Relaxed structures: amorphous Ge52Zr30Hf18 oxide

A learned potential made each cell by melting and quenching, and DFT then relaxed it at 0 K.

A cell of the glass, with its volume free (Ge17Hf6O66Zr10), relaxed in r2SCAN+rVV10:
99
Lattice="10.8962 0 0 0 10.8962 0 0 0 10.8962" pbc="T T T"
Hf 9.117 5.167 0.028
O 8.429 3.187 0.141
O 2.537 9.146 0.242
O 7.716 9.338 0.25
O 2.587 3.689 0.511
O 6.129 6.91 0.482
Ge 4.897 5.573 0.699
Zr 0.121 0.705 0.785
O 10.59 9.607 0.841
Zr 3.751 10.551 1.047
O 2.22 1.097 1.113
Ge 9.147 8.722 1.051
O 9.393 6.993 1.16
O 8.83 0.865 1.483
O 3.588 6.454 1.466
O 10.843 2.597 1.573
O 5.647 4.302 1.624
O 5.562 10.537 1.803
O 8.69 4.778 2.027
Zr 8.893 2.793 2.282
Hf 1.565 3.718 2.265
Hf 7.208 0.086 2.632
O 0.425 5.219 2.609
O 8.249 9.019 2.65
O 6.925 2.159 2.672
O 3.113 9.613 2.746
O 0.633 0.317 3.047
Ge 5.573 3.266 3.026
O 4.259 2.109 3.239
Hf 9.66 6.131 3.223
O 3.181 4.505 3.311
Ge 3.463 6.234 3.251
Ge 1.971 10.335 3.743
O 10.413 8.04 3.871
O 9.218 0.046 4.024
O 4.963 6.672 4.009
O 2.154 7.068 4.029
O 1.523 2.594 4.053
O 9.654 2.781 4.121
O 7.947 6.361 4.211
Ge 9.15 9.205 4.185
O 6.027 4.084 4.458
O 6.656 10.769 4.504
Ge 3.154 2.262 4.611
Zr 10.683 1.304 4.786
O 2.973 0.476 4.914
O 1.102 9.658 5.147
Zr 6.323 5.856 5.207
O 10.412 5.896 5.268
Hf 0.927 7.495 5.471
O 8.216 9.139 5.65
Ge 7.571 0.278 5.967
O 6.894 1.915 5.998
O 3.656 3.273 5.96
O 8.535 4.055 6.338
O 9.322 0.697 6.486
O 0.99 1.229 6.519
O 2.592 8.392 6.526
Ge 9.305 5.57 6.635
O 5.071 6.724 6.802
O 7.85 6.665 6.893
O 10.366 8.248 6.859
Zr 2.279 10.527 6.858
O 2.031 5.947 6.959
Ge 7.247 3.098 7.222
O 6.156 4.534 7.196
Ge 3.417 7.002 7.235
O 3.812 0.944 7.382
O 6.909 10.343 7.489
Ge 4.033 2.697 7.578
Hf 8.136 8.556 7.585
O 0.129 3.329 7.832
O 10.301 5.885 8.015
Zr 10.523 1.458 8.127
O 0.683 10.298 8.235
O 5.639 2.353 8.272
O 8.387 2.401 8.444
Ge 0.026 8.683 8.49
O 3.425 9.8 8.473
Zr 0.993 4.836 8.625
Zr 6.097 5.929 8.692
Zr 5.263 0.247 8.848
O 2.861 3.312 8.756
O 6.636 7.993 8.897
O 3.815 7.132 9.005
O 1.315 7.715 9.153
O 9.339 8.663 9.199
O 7.837 5.5 9.496
Ge 2.879 8.541 9.596
O 9.651 0.787 9.937
O 1.047 1.579 9.852
O 4.924 4.957 9.97
O 6.721 0.783 10.139
Ge 8.153 1.714 10.121
O 4.001 1.139 10.248
Ge 2.602 2.239 10.423
O 0.066 4.875 10.382
O 5 9.531 10.352
Ge 6.337 8.456 10.606

A cell of the glass, with its volume free (Ge17Hf6O66Zr10), relaxed in r2SCAN+rVV10:
99
Lattice="10.7615 0 0 0 10.7615 0 0 0 10.7615" pbc="T T T"
O 9.227 4.193 0
Ge 4.055 5.22 0.049
O 7.955 1.867 0.109
Ge 8.865 5.937 0.069
O 10.649 6.09 0.132
O 1.143 8.718 0.321
O 3.933 9.101 0.27
O 9.407 8.155 0.526
Hf 5.999 2.477 0.756
O 2.309 0.827 0.861
O 4.214 3.719 0.973
O 6.903 8.979 1.053
Hf 0.367 4.245 1.157
O 10.077 0.238 1.266
O 4.34 6.465 1.28
O 6.89 4.055 1.542
O 1.857 5.826 1.461
O 7.924 6.383 1.536
Ge 8.869 1.518 1.578
Zr 0.394 7.446 1.66
Zr 3.917 10.53 1.758
Ge 8.21 8.165 1.896
O 4.796 1.598 2.101
O 10.048 2.66 2.196
O 1.753 3.153 2.238
O 7.345 1.258 2.463
Zr 1.013 1.238 2.591
O 10.342 5.491 2.61
Ge 3.117 6.456 2.618
O 2.186 9.91 2.755
O 9.787 8.57 2.858
Hf 3.668 3.108 3.097
Ge 6.745 4.887 3.072
O 5.511 9.869 3.057
O 1.674 7.404 3.405
O 3.963 7.921 3.495
O 7.524 8.157 3.558
O 2.846 1.303 3.692
O 3.288 5.122 3.722
Ge 6.639 0.313 3.848
O 5.538 3.82 3.817
O 5.829 6.269 3.885
Ge 5.753 8.129 3.894
O 8.12 4.676 4.137
Ge 9.698 5.403 4.226
Ge 2.358 8.9 4.226
O 0.083 1.013 4.287
O 8.015 10.507 4.72
O 5.526 1.125 4.846
Zr 9.271 8.86 4.906
O 9.76 6.954 4.988
O 0.755 9.276 5.06
O 3.637 3.136 5.224
O 10.689 4.404 5.287
Zr 4.591 5.018 5.443
O 5.91 8.822 5.48
O 3.355 9.552 5.572
Zr 3.69 1.219 5.675
Ge 0.56 0.203 5.756
O 9.85 10.403 6.475
O 1.847 0.967 6.562
O 3.023 5.193 6.719
O 5.28 6.629 6.697
O 5.905 4.234 6.864
O 8.364 8.407 6.926
Ge 10.451 4.786 6.974
Zr 4.849 8.666 7.111
O 8.974 5.791 7.2
O 4.917 1.688 7.356
O 7.738 1.792 7.642
Zr 8.191 10.55 7.685
O 0.675 5.999 7.808
Ge 6.349 2.859 7.864
O 10.4 3.326 7.853
O 6.195 10.109 7.929
Ge 9.313 7.362 7.997
Ge 2.419 5.972 8.109
Hf 6.477 5.86 8.223
O 2.929 7.687 8.207
O 3.783 10.219 8.527
O 7.556 4.022 8.707
O 10.517 8.404 8.69
O 5.719 7.771 8.871
O 9.572 0.724 9.02
Ge 4.46 1.104 9.012
O 3.008 2.102 9.234
Hf 9.108 2.724 9.22
O 8.169 6.701 9.359
O 1.204 10.651 9.408
O 5.602 2.538 9.485
O 8.118 9.595 9.515
Hf 2.51 9.049 9.646
O 2.634 5.287 9.727
O 5.366 5.268 9.669
Zr 6.148 9.327 10.032
Ge 1.655 1.467 10.079
Zr 10.101 9.803 10.181
O 0.413 2.636 10.427
O 5.226 0.445 10.597

A cell of the glass, with its volume free (Ge18Hf6O68Zr10), relaxed in r2SCAN+rVV10:
102
Lattice="10.9705 0 0 0 10.9705 0 0 0 10.9705" pbc="T T T"
Hf 6.43 0.653 0.151
O 7.401 2.426 0.171
Ge 7.056 4.11 0.355
Ge 1.233 3.134 0.486
O -0.001 10.114 0.523
Ge 2.979 0.359 0.728
O 4.571 1.017 0.797
Ge 5.863 7.845 0.755
Hf 9.971 8.38 0.832
O 2.701 3.906 1.118
O 10.669 3.574 1.167
O 5.534 4.366 1.231
O 2.677 6.935 1.223
O 1.627 1.434 1.34
O 8.361 4.784 1.368
O 9.753 1.056 1.492
O 7.315 7.416 1.74
O 7.089 10.813 1.801
O 2.477 10.122 1.909
O 4.871 8.143 2.235
Zr 9.293 2.814 2.426
O 9.858 6.913 2.357
Hf 0.409 0.035 2.451
Hf 2.715 8.194 2.718
Ge 8.359 5.952 2.765
O 9.451 9.594 2.788
O 7.231 2.87 2.898
Ge 5.953 4.003 2.936
O 0.696 8.631 2.894
Ge 7.957 10.509 3.225
O 6.633 5.587 3.481
O 10.793 2.079 3.569
Zr 6.301 7.779 3.687
O 4.474 3.685 3.769
O 9.234 4.64 3.776
Ge 10.192 8.011 3.846
O 8.463 0.967 4.073
O 2.72 6.75 4.103
O 1.289 0.122 4.245
O 8.357 7.27 4.231
O 6.914 9.555 4.245
O 3.632 9.39 4.496
O 1.73 3.983 4.553
O 0.048 6.372 4.861
Ge 1.773 5.641 5.004
O 2.941 1.623 5.116
Ge 4.339 2.726 5.217
Zr 0.866 2.243 5.279
O 10.301 8.983 5.271
Ge 2.684 10.74 5.308
Ge 9.814 5.112 5.377
O 5.546 7.471 5.516
O 5.654 1.677 5.554
Ge 8.597 1.363 5.803
O 8.15 3.033 5.992
O 10.265 0.97 6.147
O 10.675 3.874 6.237
Ge 4.532 8.866 6.214
O 4.113 3.895 6.522
O 8.616 5.711 6.486
O 4.064 10.619 6.555
O 2.937 8.275 6.697
O 1.547 10.654 6.733
O 2.025 5.649 6.771
O 7.747 0.359 6.943
Zr 7.304 7.313 6.869
Zr 10.441 9.779 7.055
O 6.039 9.265 7.176
Zr 5.758 0.596 7.306
O 1.391 2.451 7.398
O 6.422 5.434 7.459
O 8.614 8.782 7.528
Zr 7.85 3.943 7.742
Ge 2.935 6.847 7.672
O 0.39 8.308 8.024
O 6.229 2.704 8.095
Ge 4.546 3.298 8.119
O 4.584 6.995 8.129
O 3.844 1.711 8.308
O 10.504 5.654 8.438
Zr 1.882 0.77 8.461
Zr 0.211 3.75 8.466
O 10.879 10.952 8.733
O 9.343 3.078 8.784
O 6.959 7.383 8.874
Ge 5.749 6.008 9.084
Ge 0.371 6.988 9.137
O 5.997 0.085 9.207
Hf 7.397 9.412 9.151
O 4.388 4.597 9.309
O 2.183 6.725 9.262
O 7.092 4.875 9.766
O 0.699 2.061 9.978
O 1.428 4.409 10.049
O 8.277 0.104 10.085
O 2.609 10.84 10.08
O 8.7 8.57 10.432
Hf 10.102 0.667 10.452
O 5.1 6.569 10.763
O 0.137 7.161 10.827
O 6.047 9.27 10.793
Zr 3.059 5.483 10.951

A cell of the glass, with its volume free (Ge17Hf6O66Zr10), relaxed in r2SCAN+rVV10:
99
Lattice="10.8398 0 0 0 10.8398 0 0 0 10.8398" pbc="T T T"
Hf 9.198 1.89 0.393
O 0.368 1.983 0.379
O 10.06 6.583 0.357
O 3.039 2.561 0.498
O 7.898 8.35 0.5
Ge 4.131 3.972 0.561
O 9.214 3.889 0.983
O 9.362 10.378 0.986
O 7.486 1.349 1.232
O 5.619 3.124 1.311
Zr 3.043 7.071 1.326
Ge 1.639 2.184 1.496
O 5.03 7.528 1.539
Zr 5.604 1.021 1.556
O 1.453 8.271 2.022
O 1.51 5.759 2.101
O 4.018 4.852 2.184
Zr 10.656 6.933 2.225
Ge 8.326 9.71 2.249
O 6.548 9.975 2.275
O 1.436 0.736 2.63
O 9.758 2.111 2.588
Ge 5.303 8.738 2.738
Ge 9.125 3.86 2.789
O 3.823 9.675 2.89
O 1.848 3.166 2.97
O 8.95 8.189 2.962
O 4.415 1.735 3.059
O 9.992 5.318 3.146
O 7.456 4.302 3.186
Hf 5.436 3.694 3.289
Ge 10.537 0.754 3.528
O 3.285 6.947 3.577
O 8.89 10.672 3.709
Zr 2.321 5.046 3.791
Zr 2.097 8.96 3.884
O 0.288 10.007 4.203
O 0.396 7.546 4.327
O 5.911 8.216 4.268
Zr 2.814 1.58 4.354
O 3.754 3.491 4.644
O 5.735 5.304 4.666
O 0.45 1.733 4.834
O 6.47 2.72 4.792
O 9.193 3.523 4.802
Zr 9.761 8.699 4.856
O 0.977 4.621 5.243
O 2.412 10.669 5.237
Zr 4.655 6.982 5.252
Hf 7.511 4.616 5.39
O 4.635 0.713 5.519
Ge 10.78 3.29 5.489
O 3.094 8.331 5.554
O 8.215 6.487 5.864
O 3.369 5.511 5.958
Ge 5.926 1.734 6.131
O 2.341 2.522 6.451
Ge 3.63 3.841 6.476
Hf 3.765 9.949 6.588
O 7.335 0.882 6.691
O 9.931 8.301 6.824
O 5.099 8.198 6.999
O 10.103 0.259 7.112
O 5.117 3.059 7.123
O 7.734 3.564 7.105
O 10.578 2.942 7.237
Ge 9.002 6.94 7.387
O 6.006 5.645 7.682
O 2.03 9.548 7.84
Hf 8.71 1.782 7.857
O 4.663 0.071 8.044
Ge 1.378 2.886 8.097
O 9.528 5.489 8.117
Ge 0.591 10.711 8.146
O 2.823 4.08 8.167
Ge 5.023 6.974 8.282
O 3.289 6.762 8.406
O 1.478 1.262 8.759
O 8.268 7.774 8.831
Hf 6.659 4.005 8.88
O 6.714 1.918 9.026
O 0.923 6.732 9.013
Ge 2.223 5.477 9.169
Ge 1.681 8.327 9.203
Ge 5.831 0.397 9.25
O 7.123 10.083 9.296
O 0.834 4.144 9.401
O 0.178 9.438 9.4
O 9.326 0.723 9.518
O 8.757 3.182 9.502
O 5.586 7.528 9.827
O 4.993 4.186 9.889
Zr 8.898 9.588 9.927
Zr 9.801 4.986 10.053
O 7.584 5.459 10.16
Ge 7.236 7.171 10.239
O 2.721 8.33 10.553
O 4.911 0.367 10.727
O 2.95 5.419 10.79

A cell of the glass, with its volume free (Ge17Hf6O66Zr10), relaxed in r2SCAN+rVV10:
99
Lattice="10.8703 0 0 0 10.8703 0 0 0 10.8703" pbc="T T T"
Hf 1.981 1.863 0.209
Hf 4.507 4.494 0.19
Zr 8.478 7.63 0.194
O 8.459 10.858 0.181
Ge 1.343 4.992 0.279
O 2.894 5.965 0.448
O 2.011 9.047 0.543
O 6.622 4.493 0.552
O 0.57 3.442 0.745
O 8.981 5.898 0.826
O 0.234 1.025 0.969
Ge 5.224 1.132 1.045
Ge 6.06 9.21 1.024
O 8.912 3.132 1.221
O 3.467 1.021 1.444
O 4.5 8.35 1.373
Ge 9.727 10.854 1.386
O 0.603 6.126 1.473
O 10.209 9.164 1.523
O 7.524 8.594 1.73
Ge 7.267 3.497 1.828
O 6.407 2.007 2.05
Ge 1.064 9.165 1.983
O 4.295 3.939 2.138
O 5.705 10.563 2.279
Zr 10.619 2.64 2.533
O 9.268 0.865 2.813
O 1.25 10.58 3.012
O 1.792 2.327 3.062
O 1.592 7.935 3.116
O 7.796 4.377 3.225
Ge 0.888 6.066 3.188
O 5.107 6.29 3.221
Hf 3.008 0.775 3.524
O 0.423 4.334 3.504
Zr 3.815 7.816 3.45
O 2.684 5.941 3.605
Ge 4.187 4.804 3.663
Ge 5.981 10.649 4.061
O 5.743 8.897 4.226
O 3.195 9.658 4.186
O 10.487 6.66 4.319
O 4.813 1.013 4.381
O 10.497 2.152 4.577
O 10.294 9.613 4.578
Ge 7.278 5.186 4.665
O 7.44 0.137 4.877
Zr 9.383 0.421 4.916
O 7.376 6.903 4.931
O 3.369 3.878 5.039
O 5.653 4.534 4.959
Zr 1.347 3.187 5.137
Zr 1.308 9.735 5.243
O 2.173 1.032 5.381
O 4.298 7.431 5.579
O 8.556 4.612 5.733
Ge 6.06 7.787 5.662
Ge 0.173 6.409 5.956
O 1.44 7.727 6
O 0.851 4.841 6.135
O 10.78 10.861 6.628
O 9.042 1.893 6.723
Hf 4.584 4.423 6.785
Ge 8.323 3.508 7.042
O 6.424 8.854 6.98
O 2.575 9.807 6.98
O 6.609 3.144 7.132
O 1.127 2.419 7.232
O 5.958 6.132 7.216
Zr 3.071 7.693 7.282
O 10.198 6.852 7.422
Zr 2.828 0.906 7.497
Ge 10.583 1.472 7.55
O 4.03 2.635 7.509
O 3.288 5.721 7.457
O 4.715 0.393 8.229
O 9.241 4.024 8.403
O 7.231 0.455 8.557
Hf 5.724 2.141 8.696
Zr 5.918 9.684 8.685
Ge 6.113 5.954 8.95
O 4.185 8.518 8.87
O 5.343 4.295 8.999
Ge 0.105 6.978 8.996
O 1.804 7.48 9.025
O 10.112 1.235 9.221
O 2.103 0.993 9.372
O 7.759 6.098 9.505
Ge 8.432 1.075 9.677
O 0.173 5.377 9.812
O 9.978 8.107 9.837
O 7.565 2.589 9.852
O 5 6.412 10.243
O 6.694 8.513 10.186
Zr 8.789 4.44 10.356
O 2.649 3.715 10.496
O 4.887 2.355 10.6
Hf 3.313 7.791 10.568
O 5.578 10.631 10.783

A cell of the glass, with its volume free (Ge18Hf6O68Zr10), relaxed in r2SCAN+rVV10:
102
Lattice="11.053 0 0 0 11.053 0 0 0 11.053" pbc="T T T"
Ge 3.522 9.46 0.248
O 11.034 4.068 0.339
O 10.214 6.676 0.592
O 6.14 7.483 0.626
O 3.794 2.396 0.718
O 6.411 1.211 0.792
O 0.785 1.57 0.865
O 2.518 10.819 0.907
Zr 10.025 2.546 1.221
O 11.041 10.193 1.41
O 7.324 9.648 1.477
O 3.778 8.209 1.597
Ge 9.235 9.928 1.585
O 8.856 0.612 1.832
O 0.96 7.846 1.797
O 2.459 4.043 1.92
O 5.959 4.092 2.034
O 8.045 6.243 2.443
Zr 5.931 8.322 2.498
O 4.975 10.273 2.467
Hf 4.254 3.117 2.615
O 8.947 3.726 2.601
Hf 1.002 0.396 2.712
Zr 6.87 0.418 2.749
Zr 9.99 6.838 2.714
Ge 2.369 8.207 2.749
Ge 7.41 4.668 2.817
O 0.334 5.321 2.773
O 9.37 8.71 2.841
O 11.016 2.18 3.073
O 2.738 1.39 3.243
Ge 2.062 5.112 3.277
O 5.193 1.521 3.408
O 2.404 9.84 3.401
Ge 3.908 0.098 3.582
O 2.552 6.787 3.745
O 5.761 6.826 3.72
O 6.849 9.67 3.99
O 3.7 4.464 4.07
O 7.687 1.543 4.169
Hf 10.571 3.786 4.17
O 0.008 10.792 4.268
O 7.079 4.351 4.574
O 9.701 5.694 4.654
O 1.363 4.324 4.777
O 10.878 7.951 4.853
O 4.158 10.596 5.191
Ge 7.803 2.785 5.368
Ge 10.555 9.655 5.441
O 9.487 3.12 5.632
Hf 6.048 6.065 5.587
Ge 7.306 9.373 5.673
Ge 10.469 6.608 5.946
O 8.907 9.964 5.862
O 7.078 7.696 6.033
Hf 2.938 4.838 6.136
O 4.304 7.003 6.096
O 4.899 4.446 6.46
O 0.842 5.872 6.734
O 6.434 10.369 6.83
Ge 4.764 10.854 6.786
O 7.026 2.49 6.852
O 2.395 3.276 7.028
O 0.274 9.626 6.97
O 1.983 0.632 7.228
O 7.178 5.294 7.258
O 9.452 7.059 7.253
O 4.527 1.374 7.522
O 3.858 9.567 7.625
Ge 3.872 7.659 7.664
O 2.1 7.972 7.745
Zr 5.798 3.506 8.036
O 3.12 5.831 8.033
Ge 2.756 1.949 8.108
Hf 1.758 9.985 8.165
Ge 8.294 6.193 8.275
Ge 1.424 6.397 8.379
O 4.899 7.569 9.072
O 3.883 2.94 9.264
O 9.219 5.097 9.319
O 7.609 7.448 9.267
O 0.166 7.213 9.41
O 6.327 1.994 9.453
O 1.094 4.998 9.488
O 3.052 0.286 9.577
O 1.509 2.197 9.569
O 6.144 4.734 9.602
O 7.636 10.737 9.742
O 0.525 10.452 9.799
O 2.322 8.647 10.316
Zr 4.718 1.244 10.448
Ge 10.579 5.501 10.352
Zr 5.172 6.147 10.439
Ge 7.581 1.25 10.453
Zr 7.177 8.955 10.464
Ge 1.517 0.654 10.581
O 8.954 2.238 10.634
O 5.067 10.05 10.709
Zr 2.265 3.785 10.875
O 3.456 5.355 10.916
Zr 0.258 8.56 11.023
O 9.255 9.071 11.036
